Relaxed surfaces of Cu6SSi6Sn4P12 (I-43m)

Miller indices refer to the conventional cell with roughly a = 10.3 Å. A slab's termination, or an adsorbate's site, needn't be the most stable one. Unless it was free, the lattice is the bulk crystal's, which may come from another functional.

A (110) slab (12 Cu, 24 P, 2 S, 12 Si and 8 Sn atoms), relaxed in r2SCAN with the first 28 atoms held:
58
Lattice="8.8965 0 0 -2.9655 8.3877 0 0 0 27.1037" pbc="T T F"
Si 7.414 1.048 10.884
P 0.778 1.1 10.886
P 6.634 3.17 10.927
Si -1.483 7.339 10.884
P 0.778 7.311 10.927
Cu 4.357 3.21 10.995
Cu 1.574 5.178 10.995
Sn 4.158 0.82 12.7
Cu 1.574 2.226 12.7
Sn -0.613 4.194 12.7
S 2.966 4.194 12.7
Cu 4.357 6.162 12.7
P 6.634 6.241 12.7
P 3.673 8.335 12.7
Cu 4.357 3.21 14.404
Cu 1.574 5.178 14.404
Si 7.414 1.048 14.516
P 0.778 1.1 14.513
P 6.634 3.17 14.473
Si -1.483 7.339 14.516
P 0.778 7.311 14.473
Sn 4.158 5.881 15.621
Si 4.448 0 16.332
P 3.673 2.123 16.286
Si -1.483 4.194 16.332
P 0.778 4.17 16.286
P 6.638 6.317 16.378
P 3.743 8.364 16.378
P 3.666 5.184 6.887
P 6.752 3.442 6.986
P 0.994 7.514 6.986
Cu 7.387 1.445 7.637
Si 4.632 3.352 7.603
Si 1.616 5.485 7.603
Cu -1.1 7.446 7.637
Sn 1.159 1.639 8.335
Si 7.386 4.181 9.018
Si 1.48 8.357 9.018
P 3.654 2.089 9.134
P 0.751 4.141 9.134
P 6.615 6.302 9.069
P 3.736 8.337 9.069
Sn 4.085 5.777 9.597
Sn 1.213 1.716 16.997
P 3.714 5.253 18.112
Si 4.422 3.087 18.224
P 6.697 3.096 18.199
Si 1.437 5.198 18.224
P 0.687 7.346 18.199
Cu 7.607 0.948 18.289
Cu -1.642 7.488 18.289
Cu 4.812 6.805 19.247
Cu 1.41 1.995 19.698
Sn 5.261 0.128 19.911
Sn -1.633 5.003 19.911
S 0.074 0.105 19.98
P 3.678 2.184 20.077
P 0.833 4.195 20.077

A (100) slab (12 Cu, 24 P, 2 S, 12 Si and 8 Sn atoms), relaxed in r2SCAN:
58
Lattice="10.2728 0 0 0 10.2728 0 0 0 25.5573" pbc="T T F"
Sn 7.052 3.33 7.555
Sn 3.221 6.942 7.555
Si 5.136 0 7.68
Cu 5.136 5.136 8.226
P 3.631 3.583 8.767
P 6.641 6.69 8.767
P 6.47 1.243 9.045
P 3.802 9.029 9.045
P 9.044 3.847 9.056
P 1.229 6.426 9.056
S 0 0 10.07
Si 5.054 2.599 10.215
Si 2.568 5.038 10.159
Si 7.705 5.235 10.159
Si 5.219 7.674 10.215
Cu 7.991 0.242 10.478
Cu 9.952 2.289 10.469
Cu 0.321 7.984 10.469
Cu 2.282 10.031 10.478
P 3.763 1.215 11.493
P 1.215 3.731 11.481
P 6.309 4.002 11.545
P 3.964 6.271 11.545
P 9.057 6.541 11.481
P 6.51 9.057 11.493
Sn 8.022 2.252 12.297
Sn 2.251 8.021 12.297
Cu 0 0 12.38
Si 5.136 0 12.803
Si 0 5.136 12.754
Cu 5.136 5.136 13.177
Sn 2.885 2.884 13.261
Sn 7.388 7.389 13.261
P 1.172 1.134 14.012
P 9.101 9.139 14.012
P 6.352 1.405 14.076
P 8.899 3.921 14.064
P 1.374 6.352 14.064
P 3.921 8.868 14.076
Cu 4.816 2.847 15.088
Cu 2.854 4.895 15.079
Cu 7.419 5.378 15.079
Cu 5.457 7.425 15.088
Si 10.19 2.537 15.342
Si 0.083 7.736 15.342
Si 7.704 0.099 15.398
Si 2.569 10.174 15.398
S 5.136 5.136 15.488
P 3.908 1.289 16.501
P 1.334 3.893 16.512
P 8.939 6.38 16.512
P 6.365 8.983 16.501
P 8.768 1.553 16.79
P 1.505 8.72 16.79
Cu 0 0 17.332
Si 0 5.136 17.877
Sn 1.916 1.806 18.002
Sn 8.357 8.467 18.002

A (211) slab (18 Cu, 36 P, 3 S, 18 Si and 12 Sn atoms), relaxed in r2SCAN with the first 36 atoms held:
87
Lattice="8.8965 0 0 0 14.528 0 0 0 27.4007" pbc="T T F"
Sn 1.193 4.342 11.334
Sn 1.193 10.186 11.334
Cu 1.392 7.264 11.615
P 3.668 7.264 11.694
P 3.673 3.586 11.77
P 3.673 10.942 11.77
Cu 1.574 0 11.873
P 6.634 1.773 12.817
Si 4.448 5.448 12.792
P 6.709 5.491 12.764
P 6.709 9.037 12.764
Si 4.448 9.08 12.792
P 6.634 12.755 12.817
Cu 4.357 1.704 12.857
Cu 4.357 12.824 12.857
S 2.966 0 13.841
Sn 8.284 0 13.841
P 0.778 3.586 13.817
Si 7.414 3.632 13.841
P 0.707 7.264 13.788
P 0.778 10.942 13.817
Si 7.414 10.896 13.841
Sn 7.124 7.264 14.661
Cu 1.574 1.704 14.825
Cu 1.574 12.824 14.825
Si 1.483 5.448 14.889
P 3.743 5.451 14.941
Si 1.483 9.08 14.889
P 3.743 9.077 14.941
Sn 4.158 2.922 15.528
Sn 4.158 11.606 15.528
Cu 4.357 0 15.809
P 6.634 0 15.888
P 6.638 3.678 15.964
P 6.638 10.85 15.964
Cu 4.54 7.264 16.067
P 0.984 0 7.24
Sn 7.525 2.645 7.386
Sn 7.525 11.883 7.386
P 0.92 3.695 7.47
P 0.92 10.833 7.47
Cu 7.732 0 7.798
P 3.629 5.351 8.376
P 3.629 9.177 8.376
Si 1.551 1.817 8.5
P 3.804 1.789 8.55
Si 1.551 12.711 8.5
P 3.804 12.739 8.55
Cu 1.371 5.441 8.855
Cu 1.371 9.087 8.855
Sn 4.903 7.264 9.434
Si 4.395 3.674 9.607
P 6.69 3.747 9.613
S 0.123 7.264 9.626
P 6.69 10.781 9.613
Si 4.395 10.854 9.607
P 6.615 0 9.704
Sn 4.098 0 10.378
Cu 7.589 5.636 10.609
Cu 7.589 8.892 10.609
P 0.804 1.803 10.705
Si 7.442 1.868 10.706
P 0.804 12.725 10.705
Si 7.442 12.66 10.706
P 0.774 1.804 16.946
Cu 7.265 5.688 16.9
Cu 7.265 8.84 16.9
P 0.774 12.724 16.946
Si 7.423 1.832 17.013
P 0.679 5.477 17.007
P 0.679 9.051 17.007
Si 7.423 12.696 17.013
Cu 4.672 5.569 17.943
Cu 4.672 8.959 17.943
P 3.594 0 18.011
P 3.539 3.672 18.093
P 3.539 10.856 18.093
Si 1.246 3.623 18.244
S 6.039 7.264 18.215
Si 1.246 10.905 18.244
Sn 2.129 7.264 18.284
Si 4.681 1.862 18.579
Si 4.681 12.666 18.579
Sn 1.028 0 18.849
P 6.769 2.159 19.16
P 6.769 12.369 19.16
Cu 7.151 0 19.403

A (321) slab (24 Cu, 48 P, 4 S, 24 Si and 16 Sn atoms), relaxed in r2SCAN with the first 51 atoms held:
116
Lattice="8.8965 0 0 -2.9655 22.1918 0 0 0 26.8883" pbc="T T F"
Cu 1.574 4.481 11.343
P 6.709 15.418 11.349
P 0.778 9.866 11.353
Si 7.414 9.907 11.385
Si 4.448 15.455 11.385
Cu 1.574 20.979 11.512
Sn 4.158 3.153 11.803
Cu 1.574 7.828 11.987
P 0.707 13.484 12.019
P 6.638 2.328 12.089
P -2.263 19.059 12.104
Cu 4.357 19.119 12.156
Cu 4.357 5.969 12.631
P 6.634 5.954 12.709
P 0.778 17.09 12.743
P 0.703 0.349 12.774
Cu 7.323 0.274 12.8
Si 1.483 11.492 12.758
P 3.743 11.485 12.809
Si -1.483 17.04 12.758
Sn 4.158 8.891 12.907
Sn -1.773 13.319 12.877
P 0.778 4.011 13.425
Si 7.414 3.963 13.444
Si 1.483 15.059 13.444
Sn -0.613 20.607 13.444
S 2.966 20.607 13.444
P 6.638 9.551 13.479
P 3.743 15.046 13.494
P 3.743 1.941 14.099
Si 1.483 1.981 14.131
P 0.778 7.492 14.095
Si 7.414 7.529 14.131
Cu 1.574 18.747 14.088
Cu 4.54 13.053 14.257
Sn 4.158 17.419 14.548
Cu 1.574 22.094 14.732
P 3.673 5.558 14.765
P 0.703 11.134 14.85
P 6.638 16.594 14.834
Cu 7.323 11.193 14.901
Cu 4.357 20.235 15.377
Si 4.448 3.567 15.503
Si 1.483 9.114 15.503
P 3.743 9.164 15.489
Cu -1.574 14.541 15.546
P 0.703 14.615 15.52
P -2.263 20.22 15.454
P 6.709 3.559 15.554
Sn 1.193 5.393 15.622
Sn 7.124 0.965 15.653
P 1.025 21.962 6.962
Sn 1.528 2.372 7.522
Cu -1.052 21.891 7.638
P 3.654 19.728 7.666
P 3.851 3.342 7.91
Si 1.591 20.247 8.218
P -2.185 18.101 8.306
P 6.743 1.243 8.543
Si 4.498 1.343 8.582
Si 4.603 18.223 8.949
P 6.582 4.742 9.106
P 3.864 10.305 9.276
Sn 1.555 11.362 9.317
P -2.298 21.475 9.372
Cu -1.526 16.385 9.511
Cu 4.32 4.759 9.63
P 3.966 13.961 9.764
P 6.601 8.49 9.876
P 0.734 2.91 9.963
Si 7.349 2.855 9.986
Si -1.518 19.444 9.99
Sn 4.058 21.318 10.004
P 0.749 19.392 10.081
Cu 1.793 13.932 10.166
Sn 1.154 16.744 10.155
Cu 4.322 8.316 10.291
Sn 7.887 6.404 10.509
Si 4.526 11.917 10.65
P 3.748 0.794 10.702
Si 1.485 0.892 10.726
S 3.041 6.369 10.723
P 6.776 11.95 10.708
P 3.622 17.471 10.779
Cu 4.793 11.071 15.842
P 0.774 18.249 16.148
P 0.71 1.637 16.199
Si -1.471 18.214 16.207
Si 4.422 7.122 16.284
P 6.702 7.096 16.265
Cu 4.757 14.522 16.303
Sn 2.201 12.6 16.448
S 6.074 12.776 16.38
P 0.774 21.775 16.822
P 3.536 16.246 16.933
Si -1.473 21.822 16.89
Cu 7.641 5.127 17.005
Si 1.247 16.215 17.081
Sn 7.383 9.456 17.154
P 3.582 19.867 17.54
P 3.593 3.167 17.578
Cu 1.271 3.366 17.564
P 0.912 8.769 17.616
Si 4.686 17.946 17.702
Cu 1.37 6.55 18.058
P 6.503 1.281 18.346
P 3.658 6.86 18.339
P -2.138 17.511 18.254
Si 4.225 1.133 18.418
Sn 1.02 19.656 18.362
Si 4.679 21.604 18.417
Cu 7.491 3.236 18.693
Sn 5.241 4.857 18.668
S 0.14 4.771 18.946
Cu -1.764 19.588 18.892
P -2.129 21.756 19.057

A (110) slab (24 Cu, 48 P, 4 S, 24 Si and 16 Sn atoms), relaxed in r2SCAN with the first 46 atoms held:
116
Lattice="10.2728 0 0 0 14.528 0 0 0 28.808" pbc="T T F"
Sn 2.066 0 11.482
Sn 7.202 7.264 11.482
P 6.483 0 12.591
Si 5.136 1.816 12.588
P 1.282 3.586 12.631
P 6.419 3.678 12.631
Si 0 5.448 12.588
P 1.347 7.264 12.591
Si 0 9.08 12.588
P 1.282 10.942 12.631
P 6.419 10.85 12.631
Si 5.136 12.712 12.588
Cu 0 1.704 12.7
Cu 5.136 5.56 12.7
Cu 5.136 8.968 12.7
Cu 0 12.824 12.7
S 0 0 14.404
Cu 2.41 0 14.404
Cu 7.863 0 14.404
P 3.789 1.813 14.404
Sn 8.207 2.922 14.404
Sn 3.07 4.342 14.404
P 8.926 5.451 14.404
Cu 2.726 7.264 14.404
S 5.136 7.264 14.404
Cu 7.547 7.264 14.404
P 8.926 9.077 14.404
Sn 3.07 10.186 14.404
Sn 8.207 11.606 14.404
P 3.789 12.715 14.404
Cu 0 1.704 16.108
Cu 5.136 5.56 16.108
Cu 5.136 8.968 16.108
Cu 0 12.824 16.108
P 6.483 0 16.217
Si 5.136 1.816 16.22
P 1.282 3.586 16.177
P 6.419 3.678 16.177
Si 0 5.448 16.22
P 1.347 7.264 16.217
Si 0 9.08 16.22
P 1.282 10.942 16.177
P 6.419 10.85 16.177
Si 5.136 12.712 16.22
Sn 2.066 0 17.326
Sn 7.202 7.264 17.326
P 3.813 5.526 7.121
S 0.066 7.264 7.128
P 3.813 9.002 7.121
Sn 3.468 3.047 7.438
Sn 3.468 11.48 7.438
Cu 2.334 7.264 7.545
Cu 8.419 7.264 8.084
P 1.248 0 8.71
P 6.702 3.71 8.661
P 6.702 10.818 8.661
Si 5.188 5.398 8.833
Si 5.188 9.13 8.833
P 1.29 3.685 8.875
Cu 0.145 5.746 8.885
Cu 0.145 8.782 8.885
P 1.29 10.843 8.875
P 6.453 7.264 8.997
Cu 5.306 2.054 9.156
Cu 5.306 12.474 9.156
Si 0.215 1.807 9.401
Si 0.215 12.721 9.401
Sn 7.042 0 10.034
Sn 2.246 7.264 10.148
Si 7.662 3.681 10.692
P 9.03 5.492 10.716
P 9.03 9.036 10.716
Si 7.662 10.847 10.692
P 3.819 1.794 10.761
Si 2.568 3.69 10.77
P 3.969 5.449 10.805
P 3.969 9.079 10.805
Si 2.568 10.838 10.77
P 3.819 12.734 10.761
P 8.864 1.756 10.868
P 8.864 12.772 10.868
P 3.728 5.508 17.94
P 3.728 9.02 17.94
P 9.105 1.815 18.003
Si 7.704 3.574 18.038
P 8.956 5.47 18.047
P 8.956 9.058 18.047
Si 7.704 10.954 18.038
P 9.105 12.713 18.003
P 3.893 1.772 18.092
Si 2.525 3.583 18.116
Si 2.525 10.945 18.116
P 3.893 12.756 18.092
Sn 7.382 0 18.66
Sn 1.905 7.264 18.774
Si 5.351 5.457 19.407
Si 5.351 9.071 19.407
Cu 0.17 5.21 19.652
Cu 0.17 9.318 19.652
P 1.317 0 19.811
Cu 5.281 1.518 19.923
P 6.426 3.579 19.933
P 6.426 10.949 19.933
Cu 5.281 13.01 19.923
Si 0.052 1.866 19.975
Si 0.052 12.662 19.975
P 1.566 3.554 20.147
P 6.385 7.264 20.098
P 1.566 10.974 20.147
Cu 3.283 0 20.724
Cu 7.47 0 21.263
Sn 8.604 4.217 21.37
Sn 8.604 10.311 21.37
S 5.202 0 21.68
P 8.95 1.738 21.687
P 8.95 12.79 21.687
